Relaxed structures from a DFT study of the reaction Hf(NEtMe)4 → Hf(NEtMe)3* + NEtMe* (dissociative adsorption) on bare β-Si3N4(0001)

They can include metastable forms and reference structures, such as a clean host or a free molecule. Learned potentials proposed many of the starting structures, and made any amorphous part.

A slab (C12H50HfN64Si45), relaxed in r2SCAN+rVV10 with the first 60 atoms held:
172
Lattice="13.1581 0 0 -6.5791 11.3953 0 0 0 27.5" pbc="T T F"
H 10.907 0.976 6
H 6.859 1.361 6
H 1.971 1.461 6
H 4.328 4.775 6
H 0.28 5.159 6
H 8.55 5.26 6
H -2.251 8.573 6
H 6.859 8.958 6
H 1.971 9.058 6
H 4.546 1.866 6.36
H -0.657 2.727 6.36
H 9.269 3.005 6.359
H -2.033 5.664 6.36
H 5.922 6.525 6.36
H 2.689 6.803 6.359
H 4.546 9.463 6.36
H -0.657 10.323 6.36
H -3.89 10.602 6.359
N 8.772 0 7.197
Si 10.487 0.212 7.197
Si 7.731 1.379 7.197
Si 1.52 2.207 7.197
N -0.203 2.392 7.197
N 4.609 2.426 7.197
N 8.752 2.779 7.197
N 2.193 3.798 7.197
Si 3.908 4.011 7.197
Si 1.152 5.177 7.197
Si 8.099 6.006 7.197
N -1.97 6.225 7.197
N 6.376 6.191 7.197
N 2.173 6.577 7.197
N -4.386 7.597 7.197
Si -2.672 7.809 7.197
Si 7.731 8.975 7.197
Si 1.52 9.804 7.197
N -0.203 9.989 7.197
N 4.609 10.023 7.197
N -4.406 10.375 7.197
N 4.386 0 8.649
N 10.985 1.02 8.649
N 1.97 1.372 8.649
N 6.783 1.406 8.649
Si 5.059 1.591 8.649
Si -1.152 2.42 8.649
Si 9.251 3.586 8.649
N -2.193 3.799 8.649
N 4.406 4.818 8.649
N 0.203 5.205 8.649
N 8.549 5.171 8.649
Si -1.52 5.389 8.649
Si 5.427 6.218 8.649
Si 2.672 7.384 8.649
N 4.386 7.597 8.649
N -2.173 8.617 8.649
N 1.97 8.969 8.649
N 6.782 9.003 8.649
Si 5.059 9.188 8.649
Si -1.152 10.017 8.649
Si -3.908 11.183 8.649
N 8.763 0.019 10.135
Si 10.489 0.213 10.099
Si 7.719 1.424 10.139
Si 1.499 2.207 10.059
N -0.216 2.375 10.092
N 4.634 2.41 10.105
N 8.752 2.812 10.1
N 2.194 3.805 10.132
Si 3.925 3.976 10.066
Si 1.171 5.211 10.069
Si 8.077 6.002 10.062
N -1.93 6.231 10.104
N 6.35 6.167 10.103
N 2.17 6.623 10.119
N 8.746 7.6 10.135
Si -2.68 7.79 10.064
Si 7.72 9.014 10.13
Si 1.496 9.826 10.059
N -0.23 9.956 10.107
N 4.633 10.021 10.111
N -4.438 10.42 10.12
N 2.03 1.438 11.52
N 4.333 4.846 11.527
N 0.249 5.184 11.543
N 8.636 5.212 11.507
N -2.284 8.634 11.526
N 2.047 9.059 11.522
N 10.981 1.03 11.554
N 6.788 1.395 11.61
Si 5.066 1.559 11.623
Si -1.143 2.44 11.599
Si 9.286 3.562 11.616
N -2.159 3.82 11.564
Si -1.493 5.4 11.623
Si 5.425 6.203 11.605
Si 2.653 7.436 11.63
N 4.384 7.598 11.646
N 6.776 8.96 11.631
Si 5.052 9.18 11.581
Si -1.179 9.987 11.621
N -2.207 11.373 11.603
Si -3.926 11.183 11.652
Si 1.402 2.428 12.728
Si 7.976 6.157 12.726
Si 1.328 10.023 12.727
Si 3.866 3.816 12.781
Si 1.369 5.325 12.796
Si -2.718 7.576 12.764
Si 10.39 0.291 12.973
N 4.478 2.362 12.993
N -0.177 2.495 12.984
N 8.862 2.741 12.976
N 6.389 6.134 12.979
N -1.921 6.21 13.039
N -0.245 9.865 13.005
N 4.508 10.068 12.984
N -4.502 10.462 13.045
Si 7.719 1.567 13.115
N 2.191 6.677 13.071
Si 7.793 9.08 13.061
N 8.705 0.026 13.242
N -4.372 7.59 13.247
N 2.2 3.875 13.272
H 4.762 7.61 14.097
H -0.061 0.217 14.186
H 10.685 3.444 14.524
N 11.057 0.718 14.603
N 6.872 1.739 14.612
H -0.668 11.267 14.606
H 7.498 3.705 14.705
N 6.95 9.036 14.826
Hf 4.913 9.902 14.918
C 12.467 0.691 14.956
H 5.767 3.489 14.998
H -0.263 1.677 15.112
H 4.973 6.266 15.105
H 7.196 6.923 15.058
C 5.083 7.348 15.123
C 5.954 0.78 15.205
H 4.939 1.196 15.248
C 6.769 3.062 15.202
H 9.247 1.498 15.3
H -4.803 10.556 15.312
C 6.542 7.71 15.42
C 10.732 3.039 15.533
C 10.303 1.583 15.553
C -5.163 9.618 15.725
H 1.801 10.557 15.675
H -4.314 8.933 15.797
H -1.423 3.192 15.938
H 4.365 7.712 15.868
H 12.579 0.173 15.956
H 6.263 0.513 16.225
H 10.04 3.608 16.158
H 6.687 7.782 16.501
N 3.627 9.927 16.474
H 10.438 1.149 16.552
C 2.212 10.206 16.622
C 7.004 3.087 16.71
H -5.577 9.757 16.729
H 1.661 9.305 16.927
H 7.961 2.627 16.97
H 7.019 4.122 17.063
H 6.218 2.564 17.257
H 5.338 9.226 17.441
H 2.021 10.988 17.366
C 4.279 9.448 17.682
H 3.849 8.483 18.002
H 4.701 11.384 18.56
C 4.269 10.426 18.851
H 3.253 10.605 19.204
H 4.844 10.023 19.687

A slab (C12H50HfN64Si45), relaxed in r2SCAN+rVV10 with the first 60 atoms held:
172
Lattice="13.1581 0 0 -6.5791 11.3953 0 0 0 27.5" pbc="T T F"
H 10.907 0.976 6
H 6.859 1.361 6
H 1.971 1.461 6
H 4.328 4.775 6
H 0.28 5.159 6
H 8.55 5.26 6
H -2.251 8.573 6
H 6.859 8.958 6
H 1.971 9.058 6
H 4.546 1.866 6.36
H -0.657 2.727 6.36
H 9.269 3.005 6.359
H -2.033 5.664 6.36
H 5.922 6.525 6.36
H 2.689 6.803 6.359
H 4.546 9.463 6.36
H -0.657 10.323 6.36
H -3.89 10.602 6.359
N 8.772 0 7.197
Si 10.487 0.212 7.197
Si 7.731 1.379 7.197
Si 1.52 2.207 7.197
N -0.203 2.392 7.197
N 4.609 2.426 7.197
N 8.752 2.779 7.197
N 2.193 3.798 7.197
Si 3.908 4.011 7.197
Si 1.152 5.177 7.197
Si 8.099 6.006 7.197
N -1.97 6.225 7.197
N 6.376 6.191 7.197
N 2.173 6.577 7.197
N -4.386 7.597 7.197
Si -2.672 7.809 7.197
Si 7.731 8.975 7.197
Si 1.52 9.804 7.197
N -0.203 9.989 7.197
N 4.609 10.023 7.197
N -4.406 10.375 7.197
N 4.386 0 8.649
N 10.985 1.02 8.649
N 1.97 1.372 8.649
N 6.783 1.406 8.649
Si 5.059 1.591 8.649
Si -1.152 2.42 8.649
Si 9.251 3.586 8.649
N -2.193 3.799 8.649
N 4.406 4.818 8.649
N 0.203 5.205 8.649
N 8.549 5.171 8.649
Si -1.52 5.389 8.649
Si 5.427 6.218 8.649
Si 2.672 7.384 8.649
N 4.386 7.597 8.649
N -2.173 8.617 8.649
N 1.97 8.969 8.649
N 6.782 9.003 8.649
Si 5.059 9.188 8.649
Si -1.152 10.017 8.649
Si -3.908 11.183 8.649
N 8.763 0.018 10.135
Si 10.489 0.214 10.099
Si 7.72 1.424 10.139
Si 1.499 2.207 10.059
N -0.216 2.376 10.092
N 4.634 2.41 10.105
N 8.753 2.812 10.1
N 2.193 3.805 10.132
Si 3.925 3.976 10.066
Si 1.171 5.211 10.069
Si 8.077 6.001 10.062
N -1.93 6.231 10.104
N 6.35 6.166 10.103
N 2.17 6.623 10.119
N 8.746 7.6 10.136
Si -2.681 7.79 10.064
Si 7.72 9.014 10.131
Si 1.496 9.826 10.059
N -0.23 9.957 10.107
N 4.632 10.021 10.11
N -4.438 10.42 10.12
N 2.03 1.439 11.52
N 4.332 4.846 11.526
N 0.249 5.185 11.543
N 8.637 5.211 11.508
N -2.285 8.635 11.526
N 2.046 9.058 11.523
N 10.982 1.03 11.554
N 6.788 1.397 11.61
Si 5.067 1.56 11.623
Si -1.142 2.44 11.599
Si 9.288 3.562 11.616
N -2.158 3.82 11.564
Si -1.493 5.4 11.623
Si 5.426 6.201 11.603
Si 2.653 7.436 11.63
N 4.385 7.597 11.646
N 6.774 8.961 11.631
Si 5.05 9.18 11.58
Si -1.179 9.988 11.621
N -2.206 11.373 11.603
Si -3.926 11.183 11.652
Si 1.402 2.429 12.728
Si 7.976 6.157 12.726
Si 1.327 10.022 12.729
Si 3.866 3.817 12.78
Si 1.37 5.326 12.796
Si -2.72 7.576 12.764
Si 10.389 0.293 12.973
N 4.48 2.364 12.992
N -0.177 2.495 12.985
N 8.867 2.738 12.977
N 6.39 6.127 12.978
N -1.923 6.21 13.038
N -0.246 9.866 13.005
N 4.503 10.067 12.981
N -4.502 10.462 13.045
Si 7.72 1.567 13.115
N 2.192 6.678 13.072
Si 7.791 9.082 13.062
N 8.703 0.026 13.242
N -4.374 7.591 13.248
N 2.2 3.876 13.272
H 4.803 7.58 14.041
H -0.062 0.21 14.176
H 10.686 3.442 14.534
N 11.058 0.713 14.602
N 6.875 1.74 14.614
H -0.675 11.273 14.604
H 7.511 3.702 14.712
N 6.943 9.041 14.825
Hf 4.893 9.891 14.916
C 12.469 0.679 14.95
H 5.78 3.495 15.001
H -0.261 1.664 15.115
H 4.939 6.282 15.132
H 7.191 6.928 15.073
C 5.079 7.36 15.087
C 5.947 0.787 15.202
H 4.935 1.208 15.236
C 6.778 3.063 15.206
H 9.254 1.498 15.31
H -4.8 10.551 15.312
C 6.529 7.717 15.417
C 10.743 3.033 15.54
C 10.312 1.577 15.558
C -5.169 9.617 15.725
H 1.821 10.726 15.702
H 4.34 7.771 15.79
H -4.325 8.925 15.801
H 12.585 0.153 15.945
H -1.408 3.183 15.935
H 6.248 0.519 16.224
H 10.058 3.599 16.176
H 6.65 7.795 16.502
N 3.593 9.917 16.465
H 10.451 1.142 16.556
C 2.198 10.282 16.624
C 7.013 3.083 16.714
H -5.585 9.761 16.728
H 1.572 9.416 16.863
H 7.967 2.615 16.972
H 7.037 4.117 17.07
H 6.224 2.564 17.261
H 2.074 11.022 17.427
H 5.324 9.356 17.497
C 4.253 9.55 17.709
H 3.652 7.453 17.792
C 3.676 8.336 18.432
H 4.251 10.411 18.397
H 2.657 8.537 18.761
H 4.273 8.102 19.315

A slab (C12H50HfN64Si45), relaxed in r2SCAN+rVV10 with the first 60 atoms held:
172
Lattice="13.1581 0 0 -6.5791 11.3953 0 0 0 27.5" pbc="T T F"
H 10.907 0.976 6
H 6.859 1.361 6
H 1.971 1.461 6
H 4.328 4.775 6
H 0.28 5.159 6
H 8.55 5.26 6
H -2.251 8.573 6
H 6.859 8.958 6
H 1.971 9.058 6
H 4.546 1.866 6.36
H -0.657 2.727 6.36
H 9.268 3.005 6.359
H -2.033 5.664 6.36
H 5.922 6.525 6.36
H 2.69 6.803 6.359
H 4.546 9.463 6.36
H -0.657 10.323 6.36
H -3.89 10.602 6.359
N 8.772 0 7.197
Si 10.487 0.212 7.197
Si 7.731 1.378 7.197
Si 1.52 2.207 7.197
N -0.203 2.392 7.197
N 4.609 2.426 7.197
N 8.752 2.779 7.197
N 2.193 3.798 7.197
Si 3.908 4.011 7.197
Si 1.152 5.177 7.197
Si 8.099 6.006 7.197
N -1.97 6.225 7.197
N 6.376 6.19 7.197
N 2.173 6.577 7.197
N -4.386 7.597 7.197
Si -2.672 7.809 7.197
Si 7.731 8.975 7.197
Si 1.52 9.804 7.197
N -0.203 9.989 7.197
N 4.609 10.023 7.197
N -4.406 10.375 7.197
N 4.386 0 8.649
N 10.985 1.02 8.649
N 1.97 1.372 8.649
N 6.782 1.406 8.649
Si 5.059 1.591 8.649
Si -1.152 2.42 8.649
Si 9.251 3.586 8.649
N -2.193 3.798 8.649
N 4.406 4.818 8.649
N 0.203 5.205 8.649
N 8.549 5.171 8.649
Si -1.52 5.39 8.649
Si 5.427 6.218 8.649
Si 2.672 7.384 8.649
N 4.386 7.597 8.649
N -2.173 8.617 8.649
N 1.97 8.969 8.649
N 6.782 9.003 8.649
Si 5.059 9.188 8.649
Si -1.152 10.017 8.649
Si -3.908 11.183 8.649
Si 1.5 9.836 10.049
N 8.79 0.021 10.105
Si 7.749 1.404 10.058
Si 1.494 2.201 10.07
N -0.231 2.363 10.105
N 4.652 2.415 10.104
N 8.745 2.822 10.112
N 2.204 3.804 10.133
Si 3.938 3.977 10.096
Si 1.173 5.196 10.072
Si 8.076 6.024 10.055
N -1.939 6.205 10.115
N 6.345 6.198 10.107
N 2.191 6.61 10.118
N 8.755 7.605 10.123
Si -2.668 7.78 10.063
Si 7.726 9.025 10.126
N -0.218 9.958 10.096
N 4.628 10.016 10.108
N -4.425 10.416 10.107
Si 10.518 0.219 10.151
N 6.797 1.305 11.498
N 2.081 1.429 11.507
N 8.539 5.232 11.536
N -2.237 8.615 11.51
N 2.01 9.049 11.508
Si 5.065 1.533 11.602
Si -1.158 2.391 11.643
Si 9.235 3.61 11.637
N 10.96 3.792 11.615
N 4.41 4.815 11.579
N 0.266 5.178 11.554
Si -1.483 5.374 11.645
Si 5.413 6.222 11.579
Si 2.611 7.442 11.616
N 6.787 8.992 11.606
Si 5.07 9.267 11.609
Si -1.168 9.983 11.614
Si -3.9 11.166 11.641
N -2.187 11.355 11.552
N 10.99 0.956 11.676
N 4.375 7.621 11.768
Si 7.93 1.457 12.739
Si 1.467 2.409 12.729
Si 7.965 6.245 12.745
Si 1.303 9.988 12.734
Si 1.431 5.276 12.79
Si -2.683 7.583 12.761
N -0.108 2.523 12.944
Si 4.041 3.795 12.925
N 4.674 2.325 13.009
N 8.646 2.867 13.015
N -1.923 6.198 13.041
N 6.352 6.386 13.017
N -0.268 9.907 13.031
N -4.419 10.428 13.027
N 2.162 6.695 13.058
Si 7.796 9.106 13.065
N 4.52 9.908 13.094
N 8.723 0 13.152
Si 10.516 0.134 13.212
N 2.304 3.846 13.235
N -4.334 7.624 13.193
H 5.507 4.703 13.797
Hf 4.79 7.867 14.178
H -1.941 3.627 14.472
H 6.371 10.912 14.608
N 10.638 0.973 14.729
N 6.838 8.867 14.656
H -0.494 1.497 14.797
C 4.978 4.673 14.783
H 4.209 3.868 14.879
H 2.759 10.012 15.004
N 4.378 5.945 15.053
H 7.513 6.921 15.235
C 11.754 1.702 15.343
H 1.145 8.135 15.349
C 6.891 10.245 15.289
H -5.215 10.541 15.278
H 8.643 0.564 15.388
H 9.092 2.272 15.4
H 6.37 3.141 15.437
C -1.603 3.215 15.421
H 2.608 4.875 15.517
C 9.46 1.255 15.561
H 6.976 4.796 15.609
C 7.502 7.937 15.613
H -0.649 3.688 15.67
C 6.095 4.161 15.705
H -4.627 8.242 15.822
C 3.232 5.681 15.926
N 3.895 8.527 15.895
C 2.774 9.455 15.938
H 2.604 6.556 16.018
H 10.84 3.493 16.199
C 1.396 8.828 16.156
H 0.635 9.611 16.166
H 11.872 1.324 16.364
H 6.943 7.929 16.546
H 9.751 1.157 16.613
H 5.751 4.186 16.739
H 2.956 10.204 16.723
H 5.255 10.421 16.698
C 6.341 10.408 16.691
H 3.539 5.36 16.931
H 1.33 8.292 17.104
H -6.459 11.367 17.064
H 4.978 7.306 17.23
C 4.196 8.067 17.242
H 6.7 9.655 17.39
H 3.323 7.63 17.737
H 4.531 8.9 17.871
